Relaxed surfaces of LaRu2ZnP (P4/nmm)

Miller indices refer to the conventional cell with roughly a = 4.1 Å, c = 10.2 Å. A slab's termination, or an adsorbate's site, needn't be the most stable one. Unless it was free, the lattice is the bulk crystal's, which may come from another functional.

A (001) slab (2 La, 2 P, 4 Ru and 2 Zn atoms), relaxed in RPBE with the first 5 atoms held:
10
Lattice="4.1207 0 0 0 4.1207 0 0 0 24.494" pbc="T T F"
Zn 3.091 1.03 6.609
Zn 1.03 3.091 6.609
Ru 3.091 3.091 8.166
La 1.03 1.03 9.167
P 3.091 3.091 10.675
Ru 3.091 1.03 11.832
Ru 1.03 3.091 11.832
P 1.03 1.03 13.02
La 3.091 3.091 14.667
Ru 1.03 1.03 15.242

A (001) slab with N added as an adsorbate (8 La, 1 N, 8 P, 16 Ru and 8 Zn atoms), relaxed in RPBE with the first 20 atoms held:
41
Lattice="8.2414 0 0 0 8.2414 0 0 0 24.494" pbc="T T F"
Zn 3.091 1.03 6.609
Zn 7.211 1.03 6.609
Zn 1.03 3.091 6.609
Zn 5.151 3.091 6.609
Zn 3.091 5.151 6.609
Zn 7.211 5.151 6.609
Zn 1.03 7.211 6.609
Zn 5.151 7.211 6.609
Ru 3.091 3.091 8.166
Ru 7.211 3.091 8.166
Ru 3.091 7.211 8.166
Ru 7.211 7.211 8.166
La 1.03 1.03 9.167
La 5.151 1.03 9.167
La 1.03 5.151 9.167
La 5.151 5.151 9.167
P 3.091 3.091 10.675
P 7.211 3.091 10.675
P 3.091 7.211 10.675
P 7.211 7.211 10.675
Ru 3.091 1.03 11.81
Ru 7.211 1.03 11.815
Ru 1.028 3.096 11.839
Ru 5.153 3.096 11.839
Ru 3.091 5.151 11.828
Ru 1.028 7.205 11.839
Ru 5.153 7.205 11.839
Ru 7.211 5.151 11.903
P 1.007 1.03 13.005
P 5.174 1.03 13.005
P 1.051 5.151 13.07
P 5.13 5.151 13.07
La 3.091 2.931 14.503
La 3.091 7.37 14.502
La 7.211 2.973 14.674
La 7.211 7.33 14.675
Ru 0.954 1.03 15.267
Ru 5.228 1.03 15.267
Ru 1.294 5.152 15.365
Ru 4.887 5.152 15.365
N 3.091 5.15 15.907

A (001) slab with N added as an adsorbate (8 La, 1 N, 8 P, 16 Ru and 8 Zn atoms), relaxed in RPBE with the first 20 atoms held:
41
Lattice="8.2414 0 0 0 8.2414 0 0 0 24.494" pbc="T T F"
Zn 3.091 1.03 6.609
Zn 7.211 1.03 6.609
Zn 1.03 3.091 6.609
Zn 5.151 3.091 6.609
Zn 3.091 5.151 6.609
Zn 7.211 5.151 6.609
Zn 1.03 7.211 6.609
Zn 5.151 7.211 6.609
Ru 3.091 3.091 8.166
Ru 7.211 3.091 8.166
Ru 3.091 7.211 8.166
Ru 7.211 7.211 8.166
La 1.03 1.03 9.167
La 5.151 1.03 9.167
La 1.03 5.151 9.167
La 5.151 5.151 9.167
P 3.091 3.091 10.675
P 7.211 3.091 10.675
P 3.091 7.211 10.675
P 7.211 7.211 10.675
Ru 1.027 3.107 11.832
Ru 5.153 3.096 11.841
Ru 7.212 5.151 11.833
Ru 1.027 7.195 11.832
Ru 5.153 7.206 11.841
Ru 3.095 1.03 11.854
Ru 7.2 1.03 11.862
Ru 3.088 5.151 11.851
P 1.039 1.03 12.91
P 5.119 1.03 13.022
P 1.001 5.151 13.027
P 5.184 5.151 13.021
La 7.21 2.959 14.724
La 7.21 7.343 14.724
La 3.151 3.364 14.778
La 3.151 6.938 14.778
Ru 1.563 1.03 15.114
Ru 4.502 1.03 15.17
Ru 0.826 5.151 15.241
Ru 5.338 5.151 15.266
N 8.183 1.03 15.922
